Relaxed surfaces of SnGe2O6 (C2/c)

Miller indices refer to the conventional cell with roughly a = 10.2 Å, b = 9.2 Å, c = 5.7 Å, beta = 107.8°. A slab's termination, or an adsorbate's site, needn't be the most stable one. Unless it was free, the lattice is the bulk crystal's, which may come from another functional.

A (100) slab (12 Ge, 36 O and 6 Sn atoms), relaxed in r2SCAN with the first 24 atoms held:
54
Lattice="5.6049 0 0 0 9.0602 0 0 0 28.2379" pbc="T T F"
O 0.742 3.895 11.679
O 3.544 5.165 11.679
O 1.783 0.083 11.849
O 4.586 8.977 11.849
O 3.297 2.454 12.038
O 0.494 6.606 12.038
Ge 3.234 0.791 12.484
Ge 0.432 8.269 12.484
Ge 0.7 3.739 13.465
Ge 3.503 5.321 13.465
O 0.638 2.076 13.91
O 3.44 6.984 13.91
O 2.151 4.447 14.099
O 4.954 4.613 14.099
O 3.193 0.635 14.27
O 0.39 8.426 14.27
Sn 1.401 0.919 15.329
Sn 4.204 8.141 15.329
O 5.215 0.635 16.388
O 2.412 8.426 16.388
O 0.651 4.447 16.559
O 3.454 4.613 16.559
O 2.165 2.076 16.748
O 4.967 6.984 16.748
O 5.453 4.06 6.97
O 2.651 5 6.97
O 3.203 2.284 7.11
O 0.4 6.776 7.11
Ge 3.833 3.838 7.583
Ge 1.031 5.223 7.583
O 1.012 0.268 7.865
O 3.815 8.792 7.865
Ge 2.602 0.975 8.164
Ge 5.404 8.085 8.164
O 4.025 4.17 9.358
O 1.223 4.89 9.358
O 2.275 1.845 9.623
O 5.077 7.215 9.623
Sn 2.488 3.544 10.608
Sn 5.291 5.516 10.608
Ge 2.1 3.731 17.166
Ge 4.902 5.33 17.166
Ge 5.225 0.808 18.2
Ge 2.422 8.252 18.2
O 3.813 0.022 18.838
O 5.217 2.441 18.771
O 2.414 6.619 18.771
O 1.01 9.038 18.838
O 2.059 3.782 18.929
O 4.862 5.278 18.929
Sn 0.214 3.855 20.059
Sn 3.017 5.205 20.059
O 4.2 4.081 21.164
O 1.397 4.979 21.164

A (110) slab (8 Ge, 24 O and 4 Sn atoms), relaxed in r2SCAN:
36
Lattice="5.6049 0 0 1.6703 6.5346 0 0 0 26.7852" pbc="T T F"
O 3.224 0.768 6.976
O 3.671 3.819 7.137
Sn 4.031 5.662 7.78
Ge 3.387 2.245 7.969
O 2.285 6.443 8.162
O 1.91 2.392 8.903
O 4.728 2.176 9.087
Ge 0.595 1.273 9.274
O 5.126 5.756 9.397
O 3.364 4.147 10.846
O 0.713 0.613 10.875
Ge 4.9 4.957 10.909
O 6.176 3.81 11.146
Ge 2.088 3.911 11.995
O 4.86 6.181 12.213
Sn 1.409 0.657 12.706
O 2.253 2.456 12.9
O 2.028 5.351 13.059
O 5.248 1.183 13.726
O 5.022 4.079 13.885
Sn 5.866 5.878 14.079
O 2.415 0.354 14.572
Ge 5.188 2.624 14.79
O 1.1 2.724 15.639
Ge 2.375 1.577 15.876
O 3.912 2.388 15.94
O 6.562 5.921 15.91
O 2.15 0.778 17.389
Ge 6.68 5.261 17.511
O 2.547 4.358 17.699
O 5.365 4.143 17.883
O 4.99 0.092 18.623
Ge 3.889 4.29 18.817
Sn 3.244 0.873 19.005
O 3.604 2.715 19.648
O 4.051 5.767 19.81

A (11-1) slab (12 Ge, 36 O and 6 Sn atoms), relaxed in r2SCAN:
54
Lattice="6.7447 0 0 -0.7287 7.5929 0 0 0 27.8615" pbc="T T F"
O 1.236 2.459 7.184
O 2.653 5.79 7.736
O 3.685 3.271 8.159
Ge 0.657 1.297 8.343
Sn 1.868 3.989 8.317
O 5.684 1.481 8.527
O 0.263 7.209 8.483
O -0.292 4.257 8.768
Ge 5.12 3.059 9.023
Ge 3.013 6.381 9.355
O 1.359 2.17 9.819
O 3.455 0.395 9.985
Sn -0.233 5.941 9.965
O 4.543 5.941 10.028
O 1.765 5.244 10.058
O 4.739 2.991 10.728
Ge 2.179 1.078 10.944
O 0.226 7.444 11.39
O -0.311 4.968 11.853
Ge 5.325 3.623 12.22
O 2.713 1.917 12.35
O 2.201 6.442 13
O 6.162 2.402 13.099
O 4.041 4.276 13.191
Sn 0.234 6.405 13.25
O 4.947 6.989 13.524
Ge 3.603 5.838 13.793
Ge 2.413 1.755 14.068
O 1.069 0.603 14.338
Sn 5.782 1.187 14.612
O 1.975 3.317 14.671
O -0.146 5.191 14.762
O 3.815 1.151 14.861
O 3.304 5.676 15.512
Ge 0.691 3.97 15.641
O 6.327 2.625 16.009
O 5.79 0.149 16.472
Ge 3.837 6.515 16.918
O 1.277 4.602 17.134
O 1.473 1.652 17.833
O 4.251 2.348 17.803
Sn 6.249 1.652 17.896
O 2.561 7.198 17.876
O 4.657 5.423 18.043
Ge 3.003 1.211 18.507
Ge 0.896 4.534 18.838
O 6.308 3.335 19.094
O 0.332 6.112 19.334
O 5.753 0.383 19.378
Sn 4.148 3.604 19.545
Ge 5.36 6.296 19.519
O 2.331 4.322 19.702
O 3.363 1.803 20.125
O 4.78 5.134 20.678

A (310) slab (16 Ge, 48 O and 8 Sn atoms), relaxed in r2SCAN with the first 31 atoms held:
72
Lattice="5.6049 0 0 1.6703 14.3832 0 0 0 28.3013" pbc="T T F"
O 1.019 1.218 11.609
Sn 5.874 4.954 11.616
O 3.822 1.061 11.664
Ge 3.773 9.966 11.852
O 3.835 8.248 11.976
O 1.28 6.769 12.109
O 3.978 13.142 12.262
O 4.083 5.57 12.524
O 6.533 11.898 13.073
O 1.032 4.326 13.336
O 3.731 10.698 13.489
O 1.176 9.219 13.621
Ge 1.238 7.501 13.745
O 5.124 2.023 13.934
O 2.321 1.866 13.988
Sn 4.742 12.513 13.981
Ge 0.97 2.9 14.301
Ge 4.041 6.007 14.263
O 5.492 6.883 14.63
O 2.689 7.04 14.576
Sn 1.939 10.777 14.583
Ge 3.773 1.405 14.819
O 5.505 14.071 14.943
O 2.95 12.591 15.075
O 3.978 4.581 15.228
O 5.753 11.392 15.491
O 0.928 3.337 16.04
O 2.703 10.148 16.302
O 3.731 2.138 16.455
O 1.176 0.658 16.587
Ge 2.909 13.324 16.712
O 3.033 0.224 7.136
O 1.879 13.7 7.39
O 3.295 4.691 7.835
O 5.982 5.426 7.829
Sn 1.369 0.78 8.037
O 1.483 2.746 8.345
Ge 1.7 4.448 8.55
Ge 4.405 5.866 8.522
Sn 5.872 13.816 8.53
O 3.231 7.172 8.927
O 5.182 1.09 9.189
O 4.051 14.211 9.602
O 4.897 5.997 10.227
O 6.481 12.829 10.192
O 1.917 4.973 10.29
O 5.065 3.415 10.709
Ge 5.171 1.721 10.829
Sn 3.085 6.711 10.956
O 2.365 10.524 10.975
O 5.171 10.476 10.967
Ge 2.373 0.191 11.33
Ge 6.551 11.487 11.288
Sn 4.936 4.597 16.924
O 4.251 6.473 16.986
Ge 5.772 11.879 17.232
Sn 2.031 2.286 17.405
O 7.007 13.061 17.514
O 4.239 12.607 17.633
Ge 1.886 9.326 17.685
O 6.329 7.99 17.918
O 0.815 4.755 18.234
O 6.307 10.553 18.236
O 3.622 3.964 18.319
Ge 4.618 7.577 18.259
O 3.379 8.83 18.497
O 1.407 2.297 19.25
O 4.416 6.559 19.719
Ge 1.017 3.947 19.784
Ge 3.858 4.9 19.848
O 5.143 4.041 20.707
O 2.331 4.697 20.671
